Relaxed surfaces of IrCo3B4 (Pm)

Miller indices refer to the conventional cell with roughly a = 4.0 Å, b = 3.1 Å, c = 5.4 Å, beta = 90.5°. A slab's termination, or an adsorbate's site, needn't be the most stable one. Unless it was free, the lattice is the bulk crystal's, which may come from another functional.

A (012) slab (32 B, 24 Co and 8 Ir atoms), relaxed in r2SCAN with the first 32 atoms held:
64
Lattice="3.9448 0 0 -0.2495 16.4757 0 0 0 21.2826" pbc="T T F"
B 1.075 1.138 6.089
B 1.971 5.35 6.051
Co 1.009 7.289 6.13
B 0.95 9.376 6.089
B 1.846 13.587 6.051
Co 0.884 15.527 6.13
Co 1.997 3.005 6.247
Co 1.872 11.243 6.247
B 2.93 6.783 6.533
B 2.806 15.02 6.533
Co 3.043 0.696 6.605
B 0.041 2.551 6.56
Ir 0.038 4.773 6.56
Co 2.918 8.934 6.605
B -0.083 10.789 6.56
Ir -0.086 13.011 6.56
B 1.96 7.728 7.942
B 1.835 15.966 7.942
B 1.08 3.526 8.04
B 0.956 11.764 8.04
Co 1.071 1.402 8.116
Co 0.947 9.64 8.116
Co 2.001 5.445 8.205
Co 1.876 13.683 8.205
Co 3.036 3.067 8.58
Ir 0.027 7.167 8.603
Co 2.911 11.305 8.58
Ir -0.098 15.405 8.603
B 3.004 0.9 8.707
B 2.879 9.137 8.707
B 0.058 4.933 8.808
B -0.067 13.171 8.808
B 2.079 1.87 9.996
B 1.954 10.108 9.996
B 1.081 5.915 10.09
B 0.956 14.153 10.09
Co 1.086 3.773 10.15
Co 1.998 7.847 10.248
Co 0.961 12.011 10.15
Co 1.873 16.085 10.248
Co 3.038 5.443 10.596
Co 2.913 13.681 10.596
Ir 0.139 1.311 10.663
Ir 0.015 9.549 10.663
B 2.996 3.304 10.756
B 2.871 11.542 10.756
B 0.065 7.337 10.854
B -0.059 15.575 10.854
B 2.017 4.314 12.121
B 1.892 12.551 12.121
Co 1.058 6.166 12.179
Co 0.933 14.404 12.179
B 1.167 0.045 12.318
B 1.042 8.283 12.318
Co 2.098 1.918 12.377
Co 1.973 10.155 12.377
Ir 0.064 3.705 12.562
Co 3.029 7.786 12.597
Ir -0.061 11.942 12.562
Co 2.904 16.024 12.597
B 3.064 5.687 12.678
B 2.939 13.924 12.678
B 0.127 1.482 12.844
B 0.003 9.72 12.844

A (012) slab (32 B, 24 Co and 8 Ir atoms), relaxed in r2SCAN with the first 32 atoms held:
64
Lattice="3.9448 0 0 -0.2495 16.4757 0 0 0 21.2826" pbc="T T F"
B 0.133 1.489 5.959
B 0.008 9.726 5.959
B 3.065 5.693 6.103
B 2.94 13.931 6.103
Ir 0.063 3.71 6.225
Co 3.031 7.797 6.2
Ir -0.061 11.947 6.225
Co 2.906 16.034 6.2
Co 2.104 1.927 6.432
Co 1.979 10.165 6.432
B 1.168 0.055 6.491
B 1.043 8.292 6.491
Co 1.059 6.174 6.605
Co 0.935 14.412 6.605
B 2.018 4.316 6.665
B 1.893 12.554 6.665
B 0.058 7.325 7.942
B -0.067 15.563 7.942
B 3.004 3.292 8.043
B 2.879 11.53 8.043
Ir 0.151 1.321 8.148
Ir 0.027 9.559 8.148
Co 3.036 5.46 8.17
Co 2.911 13.697 8.17
Co 2.001 7.837 8.545
Co 1.876 16.075 8.545
Co 1.071 3.794 8.634
Co 0.947 12.032 8.634
B 1.08 5.918 8.71
B 0.956 14.156 8.71
B 2.085 1.882 8.808
B 1.96 10.12 8.808
B 0.045 4.942 10.023
B -0.08 13.18 10.023
B 3.01 0.908 10.093
B 2.885 9.146 10.093
Co 3.045 3.071 10.212
Ir 0.023 7.174 10.189
Co 2.92 11.309 10.212
Ir -0.102 15.412 10.189
Co 1.998 5.44 10.563
Co 1.873 13.678 10.563
Co 1.099 1.458 10.664
B 1.072 3.531 10.748
Co 0.974 9.696 10.664
B 0.947 11.769 10.748
B 1.967 7.695 10.862
B 1.842 15.932 10.862
Co 3.052 0.709 12.171
B 0.048 2.566 12.233
Ir 0.042 4.789 12.241
Co 2.928 8.947 12.171
B -0.077 10.804 12.233
Ir -0.083 13.027 12.241
B 2.937 6.794 12.268
B 2.812 15.032 12.268
Co 2.004 3.019 12.547
Co 1.879 11.257 12.547
B 1.084 1.152 12.692
B 1.975 5.363 12.743
Co 1.013 7.307 12.666
B 0.96 9.39 12.692
B 1.85 13.601 12.743
Co 0.888 15.545 12.666

A (012) slab with H2O added as an adsorbate (64 B, 48 Co, 2 H, 16 Ir and 1 O atoms), relaxed in r2SCAN with the first 64 atoms held:
131
Lattice="7.8895 0 0 -0.2495 16.4757 0 0 0 21.2826" pbc="T T F"
B 0.133 1.489 5.959
B 4.078 1.489 5.959
B 0.008 9.726 5.959
B 3.953 9.726 5.959
B 3.065 5.693 6.103
B 7.01 5.693 6.103
B 2.94 13.931 6.103
B 6.885 13.931 6.103
Ir 0.063 3.71 6.225
Ir 4.008 3.71 6.225
Co 3.031 7.797 6.2
Co 6.976 7.797 6.2
Ir -0.061 11.947 6.225
Ir 3.883 11.947 6.225
Co 2.906 16.034 6.2
Co 6.851 16.034 6.2
Co 2.104 1.927 6.432
Co 6.049 1.927 6.432
Co 1.979 10.165 6.432
Co 5.924 10.165 6.432
B 1.168 0.055 6.491
B 5.112 0.055 6.491
B 1.043 8.292 6.491
B 4.988 8.292 6.491
Co 1.059 6.174 6.605
Co 5.004 6.174 6.605
Co 0.935 14.412 6.605
Co 4.879 14.412 6.605
B 2.018 4.316 6.665
B 5.963 4.316 6.665
B 1.893 12.554 6.665
B 5.838 12.554 6.665
B 0.058 7.325 7.942
B 4.003 7.325 7.942
B -0.067 15.563 7.942
B 3.878 15.563 7.942
B 3.004 3.292 8.043
B 6.949 3.292 8.043
B 2.879 11.53 8.043
B 6.824 11.53 8.043
Ir 0.151 1.321 8.148
Ir 4.096 1.321 8.148
Ir 0.027 9.559 8.148
Ir 3.971 9.559 8.148
Co 3.036 5.46 8.17
Co 6.981 5.46 8.17
Co 2.911 13.697 8.17
Co 6.856 13.697 8.17
Co 2.001 7.837 8.545
Co 5.946 7.837 8.545
Co 1.876 16.075 8.545
Co 5.821 16.075 8.545
Co 1.071 3.794 8.634
Co 5.016 3.794 8.634
Co 0.947 12.032 8.634
Co 4.892 12.032 8.634
B 1.08 5.918 8.71
B 5.025 5.918 8.71
B 0.956 14.156 8.71
B 4.9 14.156 8.71
B 2.085 1.882 8.808
B 6.03 1.882 8.808
B 1.96 10.12 8.808
B 5.905 10.12 8.808
B 0.047 4.943 10.02
B 3.99 4.943 10.017
B -0.078 13.181 10.023
B 3.865 13.181 10.021
B 3.01 0.907 10.093
B 6.956 0.906 10.092
B 2.886 9.148 10.086
B 6.827 9.145 10.094
Co 3.045 3.069 10.21
Co 6.992 3.068 10.212
Ir 0.016 7.175 10.189
Ir 3.977 7.178 10.216
Co 2.921 11.313 10.211
Co 6.866 11.312 10.207
Ir -0.101 15.411 10.189
Ir 3.844 15.411 10.188
Co 1.998 5.445 10.568
Co 5.943 5.431 10.561
Co 1.874 13.679 10.563
Co 5.819 13.678 10.562
Co 1.1 1.457 10.665
Co 5.044 1.457 10.664
B 1.074 3.53 10.745
B 5.017 3.526 10.739
Co 0.974 9.699 10.658
Co 4.918 9.704 10.657
B 0.946 11.77 10.748
B 4.892 11.774 10.745
B 1.963 7.705 10.854
B 5.905 7.703 10.895
B 1.843 15.931 10.862
B 5.787 15.931 10.861
Co 3.052 0.707 12.173
Co 6.997 0.707 12.171
B 0.048 2.562 12.234
B 3.991 2.56 12.234
Ir 0.041 4.784 12.237
Ir 3.982 4.773 12.235
Co 2.925 8.959 12.166
Co 6.884 8.96 12.165
B -0.071 10.808 12.228
B 3.87 10.811 12.226
Ir -0.081 13.03 12.243
Ir 3.864 13.031 12.243
B 2.939 6.794 12.256
B 6.865 6.791 12.259
B 2.813 15.032 12.268
B 6.758 15.032 12.268
Co 2.001 3.015 12.546
Co 5.948 3.016 12.541
Co 1.882 11.266 12.548
Co 5.827 11.262 12.543
Co 1.013 7.299 12.646
B 1.084 1.149 12.693
B 5.03 1.148 12.693
B 5.917 5.344 12.717
B 1.976 5.364 12.744
Co 4.931 7.313 12.746
B 0.965 9.395 12.689
B 4.908 9.398 12.669
B 1.853 13.602 12.745
B 5.798 13.602 12.744
Co 0.889 15.546 12.666
Co 4.834 15.546 12.666
O 4.795 7.25 14.856
H 4.394 6.393 15.049
H 4.139 7.912 15.103

A (012) slab with H2O added as an adsorbate (64 B, 48 Co, 2 H, 16 Ir and 1 O atoms, net moment 1.7 μB), relaxed in r2SCAN with the first 64 atoms held:
131
Lattice="7.8895 0 0 -0.2495 16.4757 0 0 0 21.2826" pbc="T T F"
B 1.075 1.138 6.089
B 5.02 1.138 6.089
B 1.971 5.35 6.051
B 5.916 5.35 6.051
Co 1.009 7.289 6.13
Co 4.954 7.289 6.13
B 0.95 9.376 6.089
B 4.895 9.376 6.089
B 1.846 13.587 6.051
B 5.791 13.587 6.051
Co 0.884 15.527 6.13
Co 4.829 15.527 6.13
Co 1.997 3.005 6.247
Co 5.942 3.005 6.247
Co 1.872 11.243 6.247
Co 5.817 11.243 6.247
B 2.93 6.783 6.533
B 6.875 6.783 6.533
B 2.806 15.02 6.533
B 6.75 15.02 6.533
Co 3.043 0.696 6.605
Co 6.987 0.696 6.605
B 0.041 2.551 6.56
B 3.986 2.551 6.56
Ir 0.038 4.773 6.56
Ir 3.983 4.773 6.56
Co 2.918 8.934 6.605
Co 6.863 8.934 6.605
B -0.083 10.789 6.56
B 3.861 10.789 6.56
Ir -0.086 13.011 6.56
Ir 3.858 13.011 6.56
B 1.96 7.728 7.942
B 5.905 7.728 7.942
B 1.835 15.966 7.942
B 5.78 15.966 7.942
B 1.08 3.526 8.04
B 5.025 3.526 8.04
B 0.956 11.764 8.04
B 4.9 11.764 8.04
Co 1.071 1.402 8.116
Co 5.016 1.402 8.116
Co 0.947 9.64 8.116
Co 4.892 9.64 8.116
Co 2.001 5.445 8.205
Co 5.946 5.445 8.205
Co 1.876 13.683 8.205
Co 5.821 13.683 8.205
Co 3.036 3.067 8.58
Co 6.981 3.067 8.58
Ir 0.027 7.167 8.603
Ir 3.971 7.167 8.603
Co 2.911 11.305 8.58
Co 6.856 11.305 8.58
Ir -0.098 15.405 8.603
Ir 3.847 15.405 8.603
B 3.004 0.9 8.707
B 6.949 0.9 8.707
B 2.879 9.137 8.707
B 6.824 9.137 8.707
B 0.058 4.933 8.808
B 4.003 4.933 8.808
B -0.067 13.171 8.808
B 3.878 13.171 8.808
B 2.079 1.871 9.996
B 6.024 1.872 9.995
B 1.959 10.109 10.002
B 5.887 10.111 9.997
Co 1.085 3.772 10.146
Co 5.031 3.774 10.148
B 1.08 5.914 10.089
B 5.019 5.914 10.09
Co 0.965 12.015 10.141
B 0.958 14.154 10.091
B 4.901 14.153 10.095
Co 4.903 12.015 10.151
Co 1.875 16.091 10.242
Co 5.82 16.087 10.243
Co 1.994 7.833 10.264
Co 5.935 7.825 10.259
Co 3.038 5.432 10.587
Co 6.98 5.439 10.596
Ir 0.001 9.548 10.637
Co 2.916 13.678 10.6
Co 6.864 13.665 10.619
Ir 0.139 1.315 10.66
Ir 4.086 1.313 10.658
Ir 3.964 9.519 10.658
B 2.996 3.301 10.759
B 6.939 3.304 10.759
B 2.877 11.545 10.757
B 6.813 11.538 10.756
B -0.058 15.584 10.849
B 0.059 7.331 10.852
B 3.98 7.325 10.894
B 3.886 15.581 10.851
B 2.024 4.321 12.118
B 5.968 4.318 12.127
B 1.89 12.557 12.117
Co 1.067 6.171 12.167
Co 5.014 6.171 12.174
B 5.826 12.564 12.172
Co 0.935 14.421 12.174
Co 4.877 14.419 12.18
B 1.168 0.06 12.315
B 5.113 0.057 12.307
B 1.035 8.314 12.279
B 4.986 8.301 12.329
Co 1.957 10.203 12.275
Co 2.103 1.932 12.366
Co 6.046 1.934 12.365
Co 5.918 10.174 12.361
Ir 0.071 3.714 12.562
Ir 4.013 3.716 12.565
B 3.072 5.708 12.644
Co 6.971 7.802 12.582
Ir -0.071 11.964 12.559
Ir 3.88 11.968 12.577
Co 2.904 16.038 12.601
Co 6.852 16.04 12.598
B 7.022 5.7 12.676
Co 3.023 7.842 12.681
B 2.928 13.944 12.682
B 6.883 13.945 12.691
B 0.132 1.496 12.842
B 4.077 1.497 12.839
B 0.011 9.739 12.832
B 3.934 9.771 12.813
O 2.822 7.804 14.826
H 2.188 7.103 15.016
H 2.358 8.626 15.029

A (012) slab with NH3 added as an adsorbate (64 B, 48 Co, 3 H, 16 Ir and 1 N atoms, net moment 2.1 μB), relaxed in r2SCAN with the first 64 atoms held:
132
Lattice="7.8895 0 0 -0.2495 16.4757 0 0 0 21.2826" pbc="T T F"
B 0.133 1.489 5.959
B 4.078 1.489 5.959
B 0.008 9.726 5.959
B 3.953 9.726 5.959
B 3.065 5.693 6.103
B 7.01 5.693 6.103
B 2.94 13.931 6.103
B 6.885 13.931 6.103
Ir 0.063 3.71 6.225
Ir 4.008 3.71 6.225
Co 3.031 7.797 6.2
Co 6.976 7.797 6.2
Ir -0.061 11.947 6.225
Ir 3.883 11.947 6.225
Co 2.906 16.034 6.2
Co 6.851 16.034 6.2
Co 2.104 1.927 6.432
Co 6.049 1.927 6.432
Co 1.979 10.165 6.432
Co 5.924 10.165 6.432
B 1.168 0.055 6.491
B 5.112 0.055 6.491
B 1.043 8.292 6.491
B 4.988 8.292 6.491
Co 1.059 6.174 6.605
Co 5.004 6.174 6.605
Co 0.935 14.412 6.605
Co 4.879 14.412 6.605
B 2.018 4.316 6.665
B 5.963 4.316 6.665
B 1.893 12.554 6.665
B 5.838 12.554 6.665
B 0.058 7.325 7.942
B 4.003 7.325 7.942
B -0.067 15.563 7.942
B 3.878 15.563 7.942
B 3.004 3.292 8.043
B 6.949 3.292 8.043
B 2.879 11.53 8.043
B 6.824 11.53 8.043
Ir 0.151 1.321 8.148
Ir 4.096 1.321 8.148
Ir 0.027 9.559 8.148
Ir 3.971 9.559 8.148
Co 3.036 5.46 8.17
Co 6.981 5.46 8.17
Co 2.911 13.697 8.17
Co 6.856 13.697 8.17
Co 2.001 7.837 8.545
Co 5.946 7.837 8.545
Co 1.876 16.075 8.545
Co 5.821 16.075 8.545
Co 1.071 3.794 8.634
Co 5.016 3.794 8.634
Co 0.947 12.032 8.634
Co 4.892 12.032 8.634
B 1.08 5.918 8.71
B 5.025 5.918 8.71
B 0.956 14.156 8.71
B 4.9 14.156 8.71
B 2.085 1.882 8.808
B 6.03 1.882 8.808
B 1.96 10.12 8.808
B 5.905 10.12 8.808
B 0.047 4.942 10.023
B 3.989 4.942 10.023
B -0.083 13.181 10.016
B 3.869 13.18 10.023
B 3.01 0.908 10.09
B 6.96 0.909 10.084
B 2.886 9.143 10.092
B 6.83 9.143 10.092
Co 3.046 3.073 10.207
Co 6.991 3.075 10.206
Ir 0.023 7.171 10.188
Ir 3.968 7.171 10.188
Co 2.922 11.304 10.21
Co 6.86 11.305 10.206
Ir -0.09 15.411 10.237
Ir 3.835 15.414 10.177
Co 1.999 5.439 10.566
Co 5.943 5.439 10.566
Co 1.879 13.664 10.56
Co 5.808 13.691 10.584
Co 1.097 1.464 10.654
Co 5.044 1.466 10.661
B 1.071 3.531 10.745
B 5.016 3.534 10.746
Co 0.974 9.691 10.663
Co 4.919 9.692 10.663
B 0.944 11.755 10.736
B 4.891 11.766 10.747
B 5.786 15.945 10.841
B 1.967 7.69 10.86
B 5.912 7.692 10.861
B 1.842 15.946 10.889
Co 3.071 0.721 12.162
Co 6.989 0.714 12.163
B 0.049 2.566 12.231
B 3.996 2.57 12.238
Ir 0.045 4.786 12.246
Ir 3.988 4.788 12.246
Co 2.926 8.943 12.172
Co 6.873 8.941 12.172
B -0.079 10.796 12.235
B 3.867 10.794 12.241
Ir -0.084 13.009 12.225
Ir 3.862 13.013 12.248
B 2.79 15.024 12.25
B 2.938 6.793 12.268
B 6.883 6.791 12.267
B 6.778 15.044 12.305
Co 2.006 3.016 12.541
Co 5.953 3.022 12.54
Co 5.823 11.244 12.54
Co 1.877 11.251 12.54
Co 4.833 15.508 12.619
B 1.093 1.151 12.66
B 5.032 1.152 12.685
B 1.977 5.363 12.745
B 5.922 5.362 12.745
Co 1.014 7.305 12.665
Co 4.958 7.305 12.665
B 0.96 9.384 12.692
B 4.905 9.384 12.694
B 1.85 13.572 12.707
B 5.798 13.595 12.748
Co 0.847 15.55 12.754
N 0.838 15.535 14.764
H 0.615 14.609 15.113
H 1.746 15.805 15.126
H 0.148 16.187 15.119

A (012) slab with NH3 added as an adsorbate (64 B, 48 Co, 3 H, 16 Ir and 1 N atoms, net moment 1.5 μB), relaxed in r2SCAN with the first 64 atoms held:
132
Lattice="7.8895 0 0 -0.2495 16.4757 0 0 0 21.2826" pbc="T T F"
B 1.075 1.138 6.089
B 5.02 1.138 6.089
B 1.971 5.35 6.051
B 5.916 5.35 6.051
Co 1.009 7.289 6.13
Co 4.954 7.289 6.13
B 0.95 9.376 6.089
B 4.895 9.376 6.089
B 1.846 13.587 6.051
B 5.791 13.587 6.051
Co 0.884 15.527 6.13
Co 4.829 15.527 6.13
Co 1.997 3.005 6.247
Co 5.942 3.005 6.247
Co 1.872 11.243 6.247
Co 5.817 11.243 6.247
B 2.93 6.783 6.533
B 6.875 6.783 6.533
B 2.806 15.02 6.533
B 6.75 15.02 6.533
Co 3.043 0.696 6.605
Co 6.987 0.696 6.605
B 0.041 2.551 6.56
B 3.986 2.551 6.56
Ir 0.038 4.773 6.56
Ir 3.983 4.773 6.56
Co 2.918 8.934 6.605
Co 6.863 8.934 6.605
B -0.083 10.789 6.56
B 3.861 10.789 6.56
Ir -0.086 13.011 6.56
Ir 3.858 13.011 6.56
B 1.96 7.728 7.942
B 5.905 7.728 7.942
B 1.835 15.966 7.942
B 5.78 15.966 7.942
B 1.08 3.526 8.04
B 5.025 3.526 8.04
B 0.956 11.764 8.04
B 4.9 11.764 8.04
Co 1.071 1.402 8.116
Co 5.016 1.402 8.116
Co 0.947 9.64 8.116
Co 4.892 9.64 8.116
Co 2.001 5.445 8.205
Co 5.946 5.445 8.205
Co 1.876 13.683 8.205
Co 5.821 13.683 8.205
Co 3.036 3.067 8.58
Co 6.981 3.067 8.58
Ir 0.027 7.167 8.603
Ir 3.971 7.167 8.603
Co 2.911 11.305 8.58
Co 6.856 11.305 8.58
Ir -0.098 15.405 8.603
Ir 3.847 15.405 8.603
B 3.004 0.9 8.707
B 6.949 0.9 8.707
B 2.879 9.137 8.707
B 6.824 9.137 8.707
B 0.058 4.933 8.808
B 4.003 4.933 8.808
B -0.067 13.171 8.808
B 3.878 13.171 8.808
B 2.068 1.878 9.999
B 6.028 1.881 10.008
B 1.953 10.117 9.996
B 5.899 10.12 9.996
Co 5.03 3.785 10.129
B 1.076 5.915 10.099
B 5.025 5.917 10.093
Co 4.907 12.022 10.15
B 0.956 14.152 10.089
B 4.899 14.157 10.094
Co 1.068 3.777 10.203
Co 2.001 7.858 10.235
Co 5.945 7.855 10.239
Co 0.961 12.019 10.151
Co 1.873 16.076 10.245
Co 5.811 16.082 10.225
Ir 0.136 1.288 10.638
Ir 4.075 1.31 10.636
Co 3.047 5.429 10.623
Co 6.986 5.428 10.621
Co 2.911 13.689 10.601
Co 6.86 13.682 10.6
Ir 0.012 9.556 10.651
Ir 3.959 9.563 10.652
B 2.989 3.307 10.762
B 6.941 3.298 10.798
B 0.064 7.357 10.847
B 4.008 7.358 10.848
B 2.871 11.554 10.76
B 6.816 11.552 10.763
B -0.067 15.569 10.845
B 3.884 15.579 10.851
B 5.964 4.317 12.126
B 1.894 12.573 12.133
B 5.838 12.579 12.133
B 2.003 4.343 12.176
Co 1.059 6.223 12.175
Co 5.002 6.197 12.17
Co 0.936 14.433 12.183
Co 4.881 14.432 12.182
B 1.169 0.071 12.328
B 5.11 0.091 12.288
Co 2.085 1.947 12.32
Co 6.048 1.977 12.272
B 1.046 8.318 12.308
B 4.984 8.32 12.309
Co 1.973 10.195 12.348
Co 5.921 10.196 12.351
Ir 4.001 3.732 12.559
Co 3.036 7.828 12.602
Co 6.969 7.836 12.599
Ir -0.06 11.977 12.571
Ir 3.886 11.971 12.567
Co 2.902 16.059 12.583
Co 6.841 16.079 12.565
Ir 0.073 3.808 12.692
B 3.063 5.73 12.696
B 6.975 5.767 12.659
B 2.943 13.956 12.68
B 6.88 13.965 12.673
B 0.106 1.505 12.78
B 4.076 1.535 12.828
B 0.007 9.765 12.831
B 3.951 9.756 12.835
N 0.297 3.823 14.855
H 1.2 3.435 15.105
H 0.244 4.771 15.212
H 7.462 3.265 15.293

A (012) slab with NH3 added as an adsorbate (64 B, 48 Co, 3 H, 16 Ir and 1 N atoms, net moment 2.4 μB), relaxed in r2SCAN with the first 64 atoms held:
132
Lattice="7.8895 0 0 -0.2495 16.4757 0 0 0 21.2826" pbc="T T F"
B 1.075 1.138 6.089
B 5.02 1.138 6.089
B 1.971 5.35 6.051
B 5.916 5.35 6.051
Co 1.009 7.289 6.13
Co 4.954 7.289 6.13
B 0.95 9.376 6.089
B 4.895 9.376 6.089
B 1.846 13.587 6.051
B 5.791 13.587 6.051
Co 0.884 15.527 6.13
Co 4.829 15.527 6.13
Co 1.997 3.005 6.247
Co 5.942 3.005 6.247
Co 1.872 11.243 6.247
Co 5.817 11.243 6.247
B 2.93 6.783 6.533
B 6.875 6.783 6.533
B 2.806 15.02 6.533
B 6.75 15.02 6.533
Co 3.043 0.696 6.605
Co 6.987 0.696 6.605
B 0.041 2.551 6.56
B 3.986 2.551 6.56
Ir 0.038 4.773 6.56
Ir 3.983 4.773 6.56
Co 2.918 8.934 6.605
Co 6.863 8.934 6.605
B -0.083 10.789 6.56
B 3.861 10.789 6.56
Ir -0.086 13.011 6.56
Ir 3.858 13.011 6.56
B 1.96 7.728 7.942
B 5.905 7.728 7.942
B 1.835 15.966 7.942
B 5.78 15.966 7.942
B 1.08 3.526 8.04
B 5.025 3.526 8.04
B 0.956 11.764 8.04
B 4.9 11.764 8.04
Co 1.071 1.402 8.116
Co 5.016 1.402 8.116
Co 0.947 9.64 8.116
Co 4.892 9.64 8.116
Co 2.001 5.445 8.205
Co 5.946 5.445 8.205
Co 1.876 13.683 8.205
Co 5.821 13.683 8.205
Co 3.036 3.067 8.58
Co 6.981 3.067 8.58
Ir 0.027 7.167 8.603
Ir 3.971 7.167 8.603
Co 2.911 11.305 8.58
Co 6.856 11.305 8.58
Ir -0.098 15.405 8.603
Ir 3.847 15.405 8.603
B 3.004 0.9 8.707
B 6.949 0.9 8.707
B 2.879 9.137 8.707
B 6.824 9.137 8.707
B 0.058 4.933 8.808
B 4.003 4.933 8.808
B -0.067 13.171 8.808
B 3.878 13.171 8.808
B 2.084 1.873 9.993
B 6.018 1.866 10.004
B 1.952 10.11 9.996
B 5.899 10.111 9.997
Co 5.026 3.77 10.145
B 1.083 5.919 10.091
B 5.023 5.912 10.091
Co 0.96 12.011 10.147
Co 4.907 12.013 10.141
B 0.957 14.152 10.089
B 4.9 14.157 10.09
Co 1.087 3.782 10.15
Co 5.943 7.85 10.245
Co 1.999 7.854 10.243
Co 5.811 16.086 10.234
Co 1.868 16.07 10.27
Ir 0.143 1.314 10.644
Co 3.038 5.444 10.602
Co 6.986 5.432 10.604
Co 2.913 13.67 10.584
Co 6.854 13.674 10.593
Ir 4.079 1.286 10.668
Ir 0.014 9.553 10.664
Ir 3.959 9.556 10.662
B 2.871 11.546 10.749
B 3.006 3.317 10.75
B 6.94 3.304 10.754
B 6.815 11.548 10.754
B -0.067 15.572 10.844
B 0.065 7.345 10.85
B 4.009 7.344 10.852
B 3.87 15.559 10.878
B 2.014 4.332 12.132
B 5.956 4.319 12.135
B 1.894 12.564 12.129
B 5.843 12.559 12.121
Co 1.054 6.182 12.178
Co 5.003 6.179 12.177
Co 0.932 14.408 12.166
Co 4.889 14.408 12.176
B 1.165 0.061 12.289
B 5.111 0.061 12.3
Co 6.046 1.946 12.317
Co 2.093 1.966 12.322
B 1.041 8.296 12.32
B 4.986 8.296 12.312
Co 1.973 10.166 12.376
Co 5.918 10.17 12.372
Ir 0.06 3.72 12.568
Ir 4 3.727 12.578
Co 3.028 7.8 12.597
Co 6.971 7.801 12.596
Ir -0.056 11.949 12.563
Ir 3.886 11.953 12.555
B 2.95 13.953 12.627
Co 6.852 16.054 12.584
B 3.059 5.708 12.683
B 7.002 5.702 12.682
B 6.888 13.938 12.676
Co 2.899 16.095 12.699
B 0.11 1.496 12.828
B 4.094 1.535 12.808
B 0.003 9.733 12.846
B 3.948 9.736 12.845
N 2.765 16.014 14.703
H 2.009 15.396 14.974
H 2.836 0.453 15.103
H 3.626 15.653 15.1
